Relaxed structures: P63/mmc MoS2(0001) on P63mc AlN(11-20)

6 cells of MoS2(0001) on 2 of AlN(11-20), with [1-100] along [1-100]; the film is strained by +4.4% and −2.3% in the plane and +0.2% along its normal. The learned potential PET-MAD placed the film on the substrate, for up to three pairs of terminations. DFT then relaxed up to 6 Å on each side of the interface, with the rest of the substrate held and the rest of the film rigid, and the same atoms of each slab alone.

The interface (48 Al, 24 Mo, 48 N and 48 S atoms), relaxed in r2SCAN+rVV10:
168
Lattice="0 5.3721 0 -9.9436 0 0 0 0 56" pbc="T T F"
N -6.837 0.896 7.382
N -1.865 0.896 7.382
N -9.321 4.478 7.383
N -4.349 4.478 7.383
Al -5.074 0.734 7.553
Al -0.103 0.734 7.553
Al -7.559 4.64 7.55
Al -2.587 4.64 7.55
N -9.352 1.79 8.903
Al -7.456 1.804 8.865
N -4.381 1.79 8.903
Al -2.484 1.804 8.865
N -6.867 3.582 8.901
Al -4.971 3.568 8.864
N -1.895 3.582 8.901
Al 0.001 3.568 8.864
N -6.881 0.905 10.458
Al -4.981 0.891 10.477
N -1.909 0.905 10.458
Al -0.009 0.891 10.477
N -9.366 4.468 10.458
Al -7.466 4.482 10.476
N -4.394 4.468 10.458
Al -2.494 4.482 10.476
N -9.361 1.79 12.011
Al -7.466 1.794 12.013
N -4.389 1.79 12.011
Al -2.494 1.794 12.013
N -6.876 3.582 12.01
Al -4.98 3.579 12.012
N -1.904 3.582 12.01
Al -0.009 3.579 12.012
N -6.878 0.895 13.559
Al -4.98 0.895 13.559
N -1.906 0.895 13.559
Al -0.008 0.895 13.559
N -9.364 4.477 13.559
Al -7.466 4.477 13.559
N -4.392 4.477 13.559
Al -2.494 4.477 13.559
N -9.364 1.791 15.11
Al -7.466 1.791 15.11
N -4.392 1.791 15.11
Al -2.494 1.791 15.11
N -6.878 3.581 15.11
Al -4.98 3.581 15.11
N -1.906 3.581 15.11
Al -0.008 3.581 15.11
N -6.878 0.895 16.661
Al -4.98 0.895 16.661
N -1.906 0.895 16.661
Al -0.008 0.895 16.661
N -9.364 4.477 16.661
Al -7.466 4.477 16.661
N -4.392 4.477 16.661
Al -2.494 4.477 16.661
N -9.364 1.791 18.211
Al -7.466 1.791 18.211
N -4.392 1.791 18.211
Al -2.494 1.791 18.211
N -6.878 3.581 18.211
Al -4.98 3.581 18.211
N -1.906 3.581 18.211
Al -0.008 3.581 18.211
N -6.874 0.894 19.758
Al -4.976 0.893 19.766
N -1.907 0.894 19.765
Al -0.011 0.895 19.763
N -9.361 4.478 19.761
Al -7.464 4.477 19.763
N -4.392 4.473 19.765
Al -2.494 4.474 19.765
N -9.366 1.783 21.311
Al -7.466 1.793 21.295
N -4.391 1.781 21.318
Al -2.492 1.791 21.316
N -6.882 3.587 21.313
Al -4.982 3.573 21.312
N -1.902 3.584 21.311
Al -0.005 3.578 21.303
N -6.863 0.89 22.858
Al -4.97 0.882 22.903
N -1.891 0.881 22.886
Al 0.001 0.887 22.898
N -9.348 4.483 22.88
Al -7.447 4.486 22.903
N -4.379 4.475 22.873
Al -2.494 4.474 22.893
Al -7.523 1.947 24.217
Al -0.118 3.443 24.237
Al -2.581 1.884 24.297
Al -5.012 3.452 24.294
N -9.304 1.822 24.361
N -4.363 1.775 24.392
N -1.897 3.549 24.366
N -6.797 3.578 24.373
S -2.51 1.195 27.03
S -4.264 3.89 27.012
S -5.97 1.2 27.076
S -0.817 3.896 27.132
S -9.174 1.205 27.2
S -7.6 3.909 27.172
Mo -4.237 0.342 28.553
Mo -5.901 3.017 28.619
Mo -2.562 3.023 28.567
Mo -7.548 0.327 28.729
Mo -0.897 0.33 28.673
Mo -9.19 3.009 28.745
S -2.608 1.223 30.124
S -4.213 3.909 30.103
S -5.831 1.213 30.173
S -0.967 3.882 30.206
S -9.216 1.183 30.277
S -7.501 3.872 30.255
S -7.543 0.375 33.287
S -4.228 0.375 33.287
S -0.914 0.375 33.287
S -9.2 3.061 33.287
S -5.885 3.061 33.287
S -2.571 3.061 33.287
Mo -9.2 1.25 34.836
Mo -5.885 1.25 34.836
Mo -2.571 1.25 34.836
Mo -7.543 3.936 34.836
Mo -4.228 3.936 34.836
Mo -0.914 3.936 34.836
S -7.543 0.374 36.384
S -4.228 0.374 36.384
S -0.914 0.374 36.384
S -9.2 3.06 36.384
S -5.886 3.06 36.384
S -2.571 3.06 36.384
S -9.2 1.252 39.499
S -5.885 1.252 39.499
S -2.571 1.252 39.499
S -7.543 3.938 39.499
S -4.228 3.938 39.499
S -0.914 3.938 39.499
Mo -7.542 0.377 41.047
Mo -4.228 0.377 41.047
Mo -0.913 0.377 41.047
Mo -9.2 3.063 41.047
Mo -5.885 3.063 41.047
Mo -2.571 3.063 41.047
S -9.2 1.252 42.594
S -5.886 1.252 42.594
S -2.571 1.252 42.594
S -7.543 3.938 42.594
S -4.228 3.938 42.594
S -0.914 3.938 42.594
S -7.543 0.396 45.641
S -4.229 0.396 45.641
S -0.914 0.396 45.641
S -9.2 3.082 45.641
S -5.886 3.082 45.641
S -2.571 3.082 45.641
Mo -9.2 1.269 47.189
Mo -5.886 1.269 47.189
Mo -2.571 1.269 47.189
Mo -7.543 3.955 47.189
Mo -4.229 3.955 47.189
Mo -0.914 3.955 47.189
S -7.542 0.394 48.735
S -4.228 0.394 48.735
S -0.913 0.394 48.735
S -9.2 3.08 48.735
S -5.885 3.08 48.735
S -2.571 3.08 48.735

The strained slab of P63/mmc MoS2(0001) alone (24 Mo and 48 S atoms), relaxed in r2SCAN+rVV10:
72
Lattice="0 5.3721 0 -9.9436 0 0 0 0 35.84" pbc="T T F"
S -9.199 1.174 7.108
S -5.885 1.174 7.108
S -2.571 1.174 7.108
S -7.542 3.86 7.108
S -4.228 3.86 7.108
S -0.913 3.86 7.108
Mo -7.542 0.3 8.651
Mo -4.228 0.3 8.651
Mo -0.913 0.3 8.651
Mo -9.199 2.986 8.651
Mo -5.885 2.986 8.651
Mo -2.571 2.986 8.651
S -9.2 1.174 10.194
S -5.885 1.173 10.194
S -2.571 1.173 10.194
S -7.542 3.86 10.194
S -4.228 3.86 10.194
S -0.913 3.86 10.194
S -7.543 0.311 13.27
S -4.228 0.311 13.27
S -0.914 0.311 13.27
S -9.2 2.997 13.27
S -5.885 2.997 13.27
S -2.571 2.997 13.27
Mo -9.2 1.186 14.818
Mo -5.885 1.186 14.818
Mo -2.571 1.186 14.818
Mo -7.543 3.872 14.818
Mo -4.228 3.872 14.818
Mo -0.914 3.872 14.818
S -7.543 0.31 16.366
S -4.228 0.31 16.366
S -0.914 0.31 16.366
S -9.2 2.997 16.366
S -5.886 2.997 16.366
S -2.571 2.997 16.366
S -9.2 1.188 19.482
S -5.885 1.188 19.482
S -2.571 1.188 19.482
S -7.543 3.874 19.482
S -4.228 3.874 19.482
S -0.914 3.874 19.482
Mo -7.542 0.313 21.029
Mo -4.228 0.313 21.029
Mo -0.913 0.313 21.029
Mo -9.2 2.999 21.029
Mo -5.885 2.999 21.029
Mo -2.571 2.999 21.029
S -9.2 1.188 22.576
S -5.886 1.188 22.576
S -2.571 1.188 22.576
S -7.543 3.874 22.576
S -4.228 3.874 22.576
S -0.914 3.874 22.576
S -7.543 0.332 25.624
S -4.229 0.332 25.624
S -0.914 0.332 25.624
S -9.2 3.018 25.624
S -5.886 3.018 25.624
S -2.571 3.018 25.624
Mo -9.2 1.205 27.171
Mo -5.886 1.205 27.171
Mo -2.571 1.205 27.171
Mo -7.543 3.891 27.171
Mo -4.229 3.891 27.171
Mo -0.914 3.891 27.171
S -7.542 0.33 28.718
S -4.228 0.33 28.718
S -0.913 0.33 28.718
S -9.2 3.016 28.718
S -5.885 3.016 28.718
S -2.571 3.016 28.718
